Relaxed structures: Pmmn Ag3Sn(001) on Pnma PtSi(100)

3 cells of Ag3Sn(001) on 4 of PtSi(100), with [010] along [001]; the film is strained by +0.9% and −1.5% in the plane and +0.6% along its normal. The learned potential PET-MAD placed the film on the substrate, for up to three pairs of terminations. DFT then relaxed up to 6 Å on each side of the interface, with the rest of the substrate held and the rest of the film rigid, and the same atoms of each slab alone.

The strained slab of Pmmn Ag3Sn(001) alone (54 Ag and 18 Sn atoms), relaxed in r2SCAN+rVV10:
72
Lattice="0 5.9317 0 -14.4246 0 0 0 0 28" pbc="T T F"
Sn -10.333 1.991 7.066
Sn -5.525 1.991 7.066
Sn -0.717 1.991 7.066
Ag -10.333 4.957 7.284
Ag -5.525 4.957 7.284
Ag -0.717 4.957 7.285
Ag -12.738 0.541 7.947
Ag -7.929 0.541 7.947
Ag -3.121 0.541 7.947
Ag -12.737 3.441 7.947
Ag -7.929 3.441 7.946
Ag -3.121 3.441 7.947
Ag -10.334 0.534 9.683
Ag -5.526 0.533 9.683
Ag -0.718 0.534 9.683
Ag -10.334 3.449 9.683
Ag -5.526 3.449 9.682
Ag -0.718 3.449 9.683
Ag -12.738 1.991 10.515
Ag -7.93 1.991 10.515
Ag -3.122 1.991 10.515
Sn -12.739 4.957 10.505
Sn -7.93 4.957 10.504
Sn -3.122 4.957 10.505
Sn -10.335 1.992 12.27
Sn -5.527 1.992 12.27
Sn -0.719 1.992 12.27
Ag -10.335 4.957 12.3
Ag -5.527 4.957 12.3
Ag -0.719 4.957 12.3
Ag -12.74 0.51 13.155
Ag -7.931 0.51 13.155
Ag -3.123 0.51 13.155
Ag -12.74 3.474 13.155
Ag -7.931 3.474 13.155
Ag -3.123 3.474 13.155
Ag -10.335 0.508 14.844
Ag -5.527 0.508 14.844
Ag -0.719 0.508 14.844
Ag -10.335 3.475 14.844
Ag -5.527 3.475 14.844
Ag -0.719 3.475 14.844
Ag -12.74 1.992 15.699
Ag -7.931 1.992 15.699
Ag -3.123 1.992 15.699
Sn -12.739 4.957 15.73
Sn -7.931 4.957 15.73
Sn -3.123 4.957 15.73
Sn -10.335 1.991 17.441
Sn -5.527 1.991 17.441
Sn -0.719 1.991 17.441
Ag -10.338 4.957 17.508
Ag -5.529 4.957 17.508
Ag -0.721 4.957 17.508
Ag -12.739 0.481 18.318
Ag -7.931 0.481 18.318
Ag -3.123 0.481 18.318
Ag -12.739 3.499 18.317
Ag -7.931 3.499 18.317
Ag -3.123 3.499 18.317
Ag -10.331 0.482 20.068
Ag -5.522 0.482 20.068
Ag -0.714 0.482 20.068
Ag -10.334 3.5 20.064
Ag -5.525 3.5 20.064
Ag -0.717 3.5 20.064
Ag -12.737 1.992 20.732
Ag -7.929 1.992 20.732
Ag -3.12 1.992 20.732
Sn -12.738 4.958 20.95
Sn -7.929 4.958 20.95
Sn -3.121 4.958 20.95
